Relaxed structures from a DFT study of Co substituting for Si at the coincidence interface of Si-terminated CoSi2(111) with β-Si3N4(0001)

They can include metastable forms and reference structures, such as a clean host or a free molecule. Learned potentials proposed many of the starting structures, and made any amorphous part.

A periodic cell (Co21N32Si63), relaxed in r2SCAN with the first 26 atoms held:
116
Lattice="7.5171 0 0 -3.7586 6.51 0 3.7586 -2.17 27.2728" pbc="T T T"
Si 3.755 2.171 0.519
Si 0.167 2.176 0.615
Si -1.964 5.275 0.615
Si 1.785 5.571 0.615
Si 9.728 -1.459 23.218
Si 5.142 -1.187 23.218
Si 7.67 2.648 23.218
N -0.004 4.341 23.22
N 2.367 0.247 23.263
N 6.115 1.931 23.263
N 2.783 4.335 23.263
N 8.937 -1.884 24.659
N 5.17 -0.29 24.659
N 8.434 2.176 24.659
Si 2.268 1.125 24.775
Si 5.404 1.406 24.775
N 3.755 2.171 24.774
Si 3.593 3.982 24.775
Si 9.295 -1.256 26.278
Si 5.535 -0.913 26.278
Si 7.711 2.172 26.278
Si 3.755 2.171 26.638
Co 7.246 -2.151 27.038
Co 9.51 0.845 27.038
Co 5.784 1.308 27.038
Co -0.004 4.341 27.212
Si 3.703 0.015 2.111
Si 5.643 3.202 2.112
Si 1.917 3.288 2.112
Si 7.513 -0.001 2.204
Co 0.046 2.175 2.879
Co 3.757 2.169 2.876
Co -1.904 5.381 2.88
Co 1.849 5.464 2.88
Si 1.897 1.063 3.677
Si 5.648 1.113 3.677
Si -0.001 4.342 3.651
Si 3.729 4.336 3.676
Si 0.003 2.164 5.191
Si 3.756 2.167 5.18
Si -1.889 5.419 5.191
Si 1.876 5.43 5.191
Co -0.004 4.337 5.944
Co 1.887 1.087 5.983
Co 5.626 1.088 5.982
Co 3.753 4.326 5.983
Si 3.752 -0.007 6.745
Si 7.513 -0.003 6.723
Si 1.873 3.258 6.745
Si 5.64 3.25 6.744
Si -0.003 4.336 8.188
Si 1.885 1.106 8.268
Si 5.608 1.078 8.266
Si 3.772 4.317 8.267
Co 7.514 -0.002 9.012
Co 3.719 -0.039 9.104
Co 5.684 3.237 9.102
Co 1.866 3.303 9.102
Si 0.032 2.083 9.783
Si 3.755 2.168 9.799
Si -1.971 5.438 9.782
Si 1.936 5.491 9.781
Co -0.006 4.336 10.599
Si 3.57 0.014 11.41
Si 7.511 -0.001 11.404
Si 5.706 3.088 11.408
Si 1.979 3.397 11.41
Co 5.535 -0.855 12.094
Co 0.243 2.138 12.097
Co 3.754 2.166 12.056
Co 5.48 5.224 12.096
Si 1.909 0.908 12.928
Si 5.767 1.203 12.93
Si 3.582 4.394 12.927
Si 0.153 2.619 14.389
Si -1.576 5.063 14.388
Si 1.405 5.339 14.388
N 2.313 0.28 14.51
N 6.109 1.868 14.511
N -0.006 4.34 14.461
N 2.836 4.362 14.509
N 5.128 -0.252 15.902
N 0.968 2.19 15.902
N 3.753 2.17 15.929
N 5.163 4.572 15.902
Si 2.355 1.191 15.951
Si 5.3 1.449 15.952
Si 3.604 3.871 15.951
Si 5.13 -1.156 17.374
N 2.346 0.229 17.395
N 6.138 1.922 17.395
Si 0.184 2.641 17.374
N -0.005 4.34 17.403
N 2.776 4.359 17.395
Si 5.946 5.026 17.374
N 5.154 -0.22 18.844
N 0.984 2.153 18.843
N 5.123 4.578 18.844
Si 2.378 1.145 18.861
Si 5.329 1.492 18.861
N 3.754 2.17 18.867
Si 3.554 3.874 18.861
Si 9.697 -1.492 20.305
Si 5.128 -1.145 20.305
N 2.358 0.221 20.328
N 6.14 1.937 20.328
Si 7.713 2.638 20.305
N -0.004 4.341 20.312
N 2.764 4.354 20.328
N 5.16 -0.228 21.775
Si 2.374 1.157 21.79
Si 5.322 1.482 21.79
N 0.974 2.153 21.774
N 3.754 2.171 21.808
Si 3.567 3.873 21.79
N 5.129 4.587 21.775

A periodic cell (Co21N32Si63), relaxed in r2SCAN with the first 26 atoms held:
116
Lattice="7.5171 0 0 -3.7586 6.51 0 3.7586 -2.17 27.2728" pbc="T T T"
Si 3.755 2.171 0.519
Si 0.167 2.176 0.615
Si -1.964 5.275 0.615
Si 1.785 5.571 0.615
Si 9.728 -1.459 23.218
Si 5.142 -1.187 23.218
Si 7.67 2.648 23.218
N -0.004 4.341 23.22
N 2.367 0.247 23.263
N 6.115 1.931 23.263
N 2.783 4.335 23.263
N 8.937 -1.884 24.659
N 5.17 -0.29 24.659
N 8.434 2.176 24.659
Si 2.268 1.125 24.775
Si 5.404 1.406 24.775
N 3.755 2.171 24.774
Si 3.593 3.982 24.775
Si 9.295 -1.256 26.278
Si 5.535 -0.913 26.278
Si 7.711 2.172 26.278
Si 3.755 2.171 26.638
Co 7.246 -2.151 27.038
Co 9.51 0.845 27.038
Co 5.784 1.308 27.038
Co -0.004 4.341 27.212
Si 3.708 0.03 2.11
Si 5.652 3.216 2.111
Si 1.921 3.307 2.109
Si 7.518 0.016 2.202
Co 0.057 2.198 2.877
Co 3.761 2.185 2.876
Co -1.893 5.393 2.876
Co 1.849 5.479 2.883
Si 1.902 1.079 3.667
Si 5.659 1.132 3.658
Si 0.005 4.358 3.67
Si 3.736 4.356 3.667
Si 0.022 2.205 5.184
Si 3.76 2.201 5.182
Si -1.871 5.444 5.181
Si 1.886 5.46 5.192
Co 5.651 1.134 5.946
Co 1.889 1.101 5.969
Co 0.001 4.374 5.987
Co 3.778 4.372 5.968
Si 3.77 0.037 6.737
Si 7.526 0.031 6.734
Si 1.892 3.284 6.706
Si 5.651 3.293 6.77
Si 5.64 1.121 8.178
Si 3.794 4.396 8.244
Si 1.875 1.12 8.263
Si -0.008 4.392 8.274
Co 1.906 3.323 9
Co 3.781 0.067 9.077
Co 7.496 0.054 9.069
Co 5.666 3.279 9.112
Si 3.747 2.259 9.704
Si 0.091 2.249 9.821
Si 1.883 5.415 9.788
Si -1.9 5.455 9.776
Co 5.708 1.112 10.537
Si 3.56 -0.07 11.329
Si 1.929 3.344 11.299
Si 7.571 -0.066 11.453
Co 3.789 2.158 11.924
Co 5.516 -0.873 12.116
Co 0.227 2.078 12.136
Co 5.459 5.035 12.094
Si -0.021 4.263 12.504
Si 1.989 0.924 12.862
Si 5.677 1.307 12.939
Si 3.525 4.243 12.93
Si 5.225 -1.115 14.394
Si 0.124 2.522 14.397
N -0.003 4.339 14.384
Si 5.848 5.059 14.379
N 2.289 0.258 14.479
N 2.806 4.332 14.533
N 6.054 1.905 14.551
N 5.126 -0.251 15.919
Si 2.335 1.158 15.933
N 0.941 2.154 15.902
N 5.139 4.554 15.907
Si 5.268 1.453 15.98
N 3.718 2.15 15.951
Si 3.576 3.846 15.964
Si 5.121 -1.167 17.383
N 2.329 0.212 17.388
N 6.118 1.921 17.412
Si 0.168 2.625 17.376
N -0.016 4.327 17.365
N 2.762 4.347 17.408
Si 5.931 5.011 17.374
N 5.14 -0.23 18.848
N 0.974 2.143 18.839
N 5.117 4.564 18.846
Si 2.367 1.133 18.855
Si 5.316 1.482 18.875
N 3.741 2.159 18.872
Si 3.545 3.863 18.87
Si 9.691 -1.498 20.306
Si 5.123 -1.153 20.31
N 2.349 0.214 20.325
N 6.135 1.929 20.332
Si 7.707 2.63 20.305
N -0.01 4.332 20.302
N 2.759 4.349 20.333
N 5.154 -0.231 21.774
Si 2.371 1.153 21.789
Si 5.319 1.479 21.797
N 0.972 2.15 21.772
N 3.751 2.167 21.806
Si 3.565 3.869 21.795
N 5.128 4.582 21.775

A periodic cell (Co21N32Si63), relaxed in r2SCAN with the first 26 atoms held:
116
Lattice="7.5171 0 0 -3.7586 6.51 0 3.7586 -2.17 27.2728" pbc="T T T"
Si 3.755 2.171 0.519
Si 0.167 2.176 0.615
Si -1.964 5.275 0.615
Si 1.785 5.571 0.615
Si 9.728 -1.459 23.218
Si 5.142 -1.187 23.218
Si 7.67 2.648 23.218
N -0.004 4.341 23.22
N 2.367 0.247 23.263
N 6.115 1.931 23.263
N 2.783 4.335 23.263
N 8.937 -1.884 24.659
N 5.17 -0.29 24.659
N 8.434 2.176 24.659
Si 2.268 1.125 24.775
Si 5.404 1.406 24.775
N 3.755 2.171 24.774
Si 3.593 3.982 24.775
Si 9.295 -1.256 26.278
Si 5.535 -0.913 26.278
Si 7.711 2.172 26.278
Si 3.755 2.171 26.638
Co 7.246 -2.151 27.038
Co 9.51 0.845 27.038
Co 5.784 1.308 27.038
Co -0.004 4.341 27.212
Si 3.699 0.031 2.102
Si 5.64 3.213 2.106
Si 1.913 3.303 2.105
Si 7.51 0.015 2.201
Co 0.043 2.194 2.87
Co 3.752 2.182 2.874
Co -1.901 5.395 2.869
Co 1.839 5.481 2.868
Si -0.005 4.358 3.643
Si 3.724 4.356 3.644
Si 1.889 1.077 3.662
Si 5.646 1.127 3.664
Si -0.003 2.195 5.171
Si 3.748 2.196 5.177
Si -1.886 5.448 5.171
Si 1.859 5.462 5.17
Co -0.01 4.356 5.948
Co 3.746 4.386 5.926
Co 1.855 1.108 5.963
Co 5.644 1.118 5.965
Si 3.749 0.026 6.681
Si 1.874 3.284 6.698
Si 5.624 3.284 6.708
Si 7.503 0.036 6.769
Si 3.757 4.383 8.15
Si 1.834 1.13 8.242
Si 5.632 1.111 8.246
Si -0.021 4.347 8.236
Co 3.709 0.006 8.965
Co 1.898 3.341 9.016
Co 5.605 3.301 9.039
Co 7.5 0.028 9.141
Si 3.741 2.119 9.664
Si 0.014 2.217 9.757
Si -1.86 5.493 9.793
Si 1.807 5.522 9.773
Co 3.738 4.322 10.487
Si 3.673 0.017 11.275
Si 5.731 3.072 11.303
Si 1.86 3.268 11.307
Co 3.746 2.202 11.916
Co 5.615 -0.917 12.095
Co 0.193 1.996 12.114
Co 5.492 5.262 12.095
Si 0.001 4.314 12.478
Si 2.087 0.972 12.942
Si 5.597 1.236 12.927
Si 3.605 4.242 12.971
N 0 4.296 14.308
Si 0.131 2.454 14.386
Si 5.857 5.102 14.389
Si 1.51 5.352 14.394
N 2.402 0.269 14.544
N 6.046 1.876 14.531
N 2.831 4.29 14.562
N 5.144 -0.278 15.911
N 0.95 2.133 15.907
N 5.163 4.571 15.916
Si 2.369 1.168 15.979
Si 5.288 1.431 15.977
N 3.751 2.151 16.004
Si 3.61 3.842 15.993
Si 5.137 -1.178 17.386
N 2.352 0.21 17.421
N 6.136 1.902 17.412
Si 0.18 2.614 17.38
N 0 4.317 17.363
N 2.781 4.344 17.424
Si 5.952 5.012 17.388
N 5.147 -0.235 18.848
N 0.986 2.143 18.847
Si 2.381 1.134 18.878
Si 5.327 1.476 18.876
N 3.755 2.158 18.893
Si 3.56 3.86 18.884
N 5.133 4.558 18.853
Si 9.7 -1.501 20.314
Si 5.13 -1.154 20.312
N 2.356 0.211 20.339
N 6.144 1.924 20.334
Si 7.714 2.629 20.309
N -0.002 4.331 20.306
N 2.767 4.35 20.339
N 5.157 -0.231 21.774
Si 2.375 1.155 21.797
Si 5.322 1.478 21.797
N 0.977 2.152 21.776
N 3.755 2.167 21.812
Si 3.569 3.867 21.8
N 5.132 4.578 21.778

A periodic cell (Co21N32Si63), relaxed in r2SCAN with the first 26 atoms held:
116
Lattice="7.5171 0 0 -3.7586 6.51 0 3.7586 -2.17 27.2728" pbc="T T T"
Si 3.755 2.171 0.519
Si 0.167 2.176 0.615
Si -1.964 5.275 0.615
Si 1.785 5.571 0.615
Si 9.728 -1.459 23.218
Si 5.142 -1.187 23.218
Si 7.67 2.648 23.218
N -0.004 4.341 23.22
N 2.367 0.247 23.263
N 6.115 1.931 23.263
N 2.783 4.335 23.263
N 8.937 -1.884 24.659
N 5.17 -0.29 24.659
N 8.434 2.176 24.659
Si 2.268 1.125 24.775
Si 5.404 1.406 24.775
N 3.755 2.171 24.774
Si 3.593 3.982 24.775
Si 9.295 -1.256 26.278
Si 5.535 -0.913 26.278
Si 7.711 2.172 26.278
Si 3.755 2.171 26.638
Co 7.246 -2.151 27.038
Co 9.51 0.845 27.038
Co 5.784 1.308 27.038
Co -0.004 4.341 27.212
Si 3.729 0.015 2.113
Si 5.675 3.199 2.11
Si 1.945 3.288 2.109
Si 7.544 -0.003 2.204
Co 0.083 2.174 2.879
Co 3.789 2.163 2.883
Co -1.864 5.378 2.879
Co 1.874 5.465 2.878
Si 1.932 1.058 3.68
Si 5.688 1.11 3.676
Si 0.036 4.337 3.669
Si 3.762 4.336 3.651
Si 0.066 2.162 5.187
Si 3.814 2.157 5.195
Si -1.821 5.414 5.188
Si 1.924 5.427 5.191
Co 3.814 4.335 5.934
Co 1.935 1.074 5.987
Co 5.708 1.088 5.981
Co 0.054 4.323 5.978
Si 3.826 -0.008 6.747
Si 7.579 -0.012 6.746
Si 5.696 3.248 6.741
Si 1.944 3.251 6.741
Si 3.841 4.324 8.178
Si 1.958 1.081 8.275
Si 5.751 1.077 8.267
Si 0.083 4.309 8.268
Co 3.88 -0.016 9.062
Co 7.603 -0.049 9.095
Co 5.696 3.245 9.089
Co 1.989 3.28 9.073
Si -1.723 5.45 9.729
Si 0.119 2.137 9.849
Si 3.843 2.085 9.754
Si 1.923 5.464 9.846
Co 3.819 4.344 10.573
Si 3.873 -0.017 11.389
Si 5.846 3.104 11.378
Si 2.003 3.236 11.364
Si 7.683 0.007 11.477
Co 3.889 2.154 11.999
Co -1.794 5.264 11.998
Co 0.306 2.109 12.2
Co 2.043 5.435 12.309
Si 0.096 4.303 12.581
Si 2.092 0.9 12.89
Si 5.787 1.15 12.925
Si 5.809 5.121 14.341
Si 0.133 2.519 14.433
N -0.056 4.342 14.415
N 2.712 4.344 14.433
N 2.351 0.3 14.519
N 6.065 1.849 14.526
Si 1.417 5.349 14.554
Si 3.518 3.928 15.845
N 0.926 2.158 15.932
N 3.706 2.224 15.933
N 5.1 4.612 15.867
N 5.048 -0.199 15.973
Si 2.348 1.205 15.96
Si 5.24 1.503 15.974
Si 5.901 5.037 17.348
Si 5.096 -1.147 17.414
N 2.327 0.237 17.397
N 6.096 1.948 17.411
Si 0.148 2.645 17.392
N -0.043 4.346 17.365
N 2.745 4.386 17.376
N 0.958 2.158 18.848
Si 3.527 3.887 18.835
N 5.101 4.586 18.83
N 5.122 -0.207 18.869
Si 2.354 1.15 18.862
Si 5.296 1.506 18.876
N 3.723 2.182 18.867
Si 9.678 -1.488 20.294
Si 5.115 -1.143 20.318
N 2.339 0.224 20.326
N 6.122 1.945 20.334
Si 7.695 2.643 20.311
N -0.02 4.345 20.305
N 2.752 4.36 20.323
N 5.151 -0.225 21.782
Si 2.366 1.157 21.789
Si 5.312 1.486 21.797
N 0.966 2.154 21.773
N 3.745 2.172 21.808
Si 3.561 3.875 21.784
N 5.123 4.589 21.772

A slab (Co21N32Si63), relaxed in r2SCAN with the first 26 atoms held:
116
Lattice="7.5171 0 0 -3.7586 6.51 0 0 0 38.84" pbc="T T F"
Si 0.153 2.648 15.513
N -0.004 4.341 15.516
Si -1.548 5.051 15.513
Si 1.383 5.323 15.513
N 2.367 0.247 15.559
N 6.115 1.93 15.559
N 2.783 4.335 15.559
N 0.917 2.176 16.954
N -2.339 4.626 16.954
N 1.41 6.22 16.954
Si 2.268 1.125 17.071
Si 5.404 1.406 17.071
N 3.755 2.171 17.07
Si 3.593 3.981 17.071
Si 0.194 2.171 18.574
Si -1.982 5.254 18.574
Si 1.775 5.597 18.574
Si 3.755 2.171 18.934
Co 1.993 0.845 19.334
Co 5.784 1.308 19.334
Co 3.487 4.359 19.334
Co -0.004 4.341 19.508
Si 7.513 0.001 20.088
Si 3.926 0.006 20.184
Si 1.795 3.105 20.184
Si 5.544 3.401 20.184
N -0.004 4.34 6.497
N 2.316 0.265 6.725
N 6.125 1.878 6.725
N 2.823 4.369 6.725
Si -0.029 2.67 6.978
Si -1.438 5.198 6.978
Si 1.456 5.154 6.978
Si 2.369 1.163 8.145
Si 5.321 1.474 8.145
Si 3.575 3.875 8.145
N 3.755 2.171 8.187
N 1.012 2.252 8.244
N -2.32 4.505 8.244
N 1.297 6.265 8.244
N 2.315 0.241 9.673
N 6.146 1.888 9.673
Si 0.178 2.627 9.724
N -0.004 4.341 9.679
N 2.804 4.382 9.673
Si -1.579 5.04 9.724
Si 1.39 5.355 9.724
Si 2.382 1.146 11.144
Si 5.329 1.494 11.144
N 3.755 2.171 11.148
Si 3.554 3.872 11.144
N 0.991 2.162 11.165
N -2.388 4.569 11.165
N 1.386 6.292 11.165
N 2.36 0.224 12.619
N 6.138 1.936 12.619
Si 0.191 2.638 12.618
N -0.004 4.341 12.609
N 2.766 4.352 12.619
Si -1.576 5.023 12.618
Si 1.374 5.361 12.618
Si 2.376 1.156 14.087
Si 5.322 1.484 14.087
N 0.976 2.151 14.074
N 3.755 2.171 14.099
Si 3.566 3.872 14.087
N -2.389 4.587 14.074
N 1.402 6.284 14.074
Si 1.886 1.032 21.675
Si 5.676 1.13 21.673
Si 3.699 4.362 21.674
Si -0.005 4.346 21.768
Co 3.806 0.009 22.446
Co 7.511 0.003 22.44
Co 1.852 3.21 22.444
Co 5.603 3.304 22.445
Si -0.036 2.167 23.23
Si 3.754 2.173 23.212
Si 1.894 5.402 23.23
Si -1.873 5.457 23.231
Si 7.51 0.006 24.743
Si 3.763 0.004 24.754
Si 1.866 3.253 24.752
Si 5.628 3.271 24.753
Co -0.015 2.163 25.529
Co 3.752 2.176 25.502
Co -1.892 5.445 25.53
Co 1.887 5.43 25.529
Si 1.872 1.096 26.302
Si 5.628 1.087 26.3
Si -0.006 4.346 26.276
Si 3.756 4.345 26.3
Si 3.752 2.175 27.742
Si -0.01 2.157 27.811
Si -1.902 5.444 27.812
Si 1.892 5.44 27.811
Co 1.887 1.102 28.647
Co 5.614 1.098 28.647
Co -0.006 4.346 28.566
Co 3.754 4.327 28.646
Si -1.819 3.296 29.295
Si 1.808 3.299 29.295
Si -0.008 6.44 29.295
Si 7.511 0.005 29.458
Co 3.753 2.178 30.139
Si -0.006 4.347 30.88
Si 1.805 1.055 30.959
Si 5.699 1.054 30.959
Si 3.753 4.424 30.959
Co 3.752 0.028 31.554
Co 1.891 3.252 31.555
Co 5.615 3.252 31.555
Co 7.511 0.006 31.907
Si -0.006 2.247 32.291
Si -1.823 5.398 32.288
Si 1.811 5.398 32.289

A slab (Co21N32Si63, net moment 1.8 μB), relaxed in r2SCAN with the first 26 atoms held:
116
Lattice="7.5171 0 0 -3.7586 6.51 0 0 0 38.84" pbc="T T F"
Si 0.153 2.648 15.513
N -0.004 4.341 15.516
Si -1.548 5.051 15.513
Si 1.383 5.323 15.513
N 2.367 0.247 15.559
N 6.115 1.93 15.559
N 2.783 4.335 15.559
N 0.917 2.176 16.954
N -2.339 4.626 16.954
N 1.41 6.22 16.954
Si 2.268 1.125 17.071
Si 5.404 1.406 17.071
N 3.755 2.171 17.07
Si 3.593 3.981 17.071
Si 0.194 2.171 18.574
Si -1.982 5.254 18.574
Si 1.775 5.597 18.574
Si 3.755 2.171 18.934
Co 1.993 0.845 19.334
Co 5.784 1.308 19.334
Co 3.487 4.359 19.334
Co -0.004 4.341 19.508
Si 7.513 0.001 20.088
Si 3.926 0.006 20.184
Si 1.795 3.105 20.184
Si 5.544 3.401 20.184
N -0.005 4.341 6.494
N 2.315 0.264 6.723
N 6.124 1.878 6.723
N 2.822 4.37 6.723
Si -0.03 2.67 6.976
Si -1.438 5.198 6.977
Si 1.454 5.154 6.977
Si 2.368 1.163 8.143
Si 5.319 1.474 8.143
Si 3.574 3.875 8.143
N 3.754 2.171 8.185
N 1.012 2.252 8.243
N -2.321 4.505 8.243
N 1.296 6.265 8.243
N 2.312 0.242 9.672
N 6.146 1.887 9.672
Si 0.177 2.627 9.723
N -0.005 4.341 9.676
N 2.804 4.384 9.672
Si -1.58 5.04 9.723
Si 1.389 5.355 9.723
Si 2.381 1.146 11.143
Si 5.328 1.494 11.143
N 3.754 2.171 11.146
Si 3.554 3.872 11.143
N 0.991 2.163 11.164
N -2.388 4.568 11.164
N 1.384 6.292 11.164
N 2.359 0.224 12.618
N 6.138 1.935 12.618
Si 0.191 2.637 12.617
N -0.004 4.341 12.609
N 2.766 4.352 12.618
Si -1.577 5.023 12.618
Si 1.373 5.361 12.617
Si 2.376 1.156 14.086
Si 5.322 1.484 14.086
N 0.975 2.151 14.074
N 3.755 2.171 14.097
Si 3.565 3.872 14.086
N -2.39 4.587 14.074
N 1.403 6.284 14.074
Si 1.884 1.036 21.677
Si 5.674 1.133 21.671
Si 3.699 4.363 21.671
Si -0.007 4.346 21.767
Co 3.805 0.015 22.443
Co 7.51 0.005 22.443
Co 1.853 3.21 22.442
Co 5.599 3.304 22.447
Si -0.037 2.171 23.229
Si 3.752 2.175 23.224
Si 1.891 5.403 23.22
Si -1.872 5.46 23.23
Si -0.007 0.012 24.752
Si 3.759 0.013 24.753
Si 1.867 3.256 24.751
Si 5.624 3.275 24.757
Co -0.009 2.177 25.522
Co 3.743 2.177 25.523
Co 1.876 5.429 25.507
Co -1.884 5.454 25.524
Si 1.868 1.102 26.334
Si 5.63 1.095 26.272
Si -0.01 4.351 26.276
Si 3.757 4.352 26.273
Si -0.008 2.186 27.817
Si 3.745 2.186 27.82
Si -1.887 5.447 27.819
Si 1.873 5.442 27.805
Co 5.626 1.096 28.571
Co -0.004 4.359 28.572
Co 3.749 4.357 28.571
Co 1.869 1.103 28.661
Si -1.886 3.269 29.34
Si 3.757 0.01 29.355
Si 7.499 0.01 29.355
Si 1.871 3.282 29.355
Si 5.629 1.093 30.868
Si 0.005 4.371 30.87
Si 3.738 4.371 30.868
Co 1.87 1.107 30.968
Co -0.004 0.025 31.631
Co 3.745 0.026 31.63
Co -1.887 3.278 31.616
Co 1.872 3.271 31.631
Si -0.048 2.214 32.255
Si 3.791 2.215 32.255
Si -1.888 5.403 32.254
Si 1.871 5.447 32.265
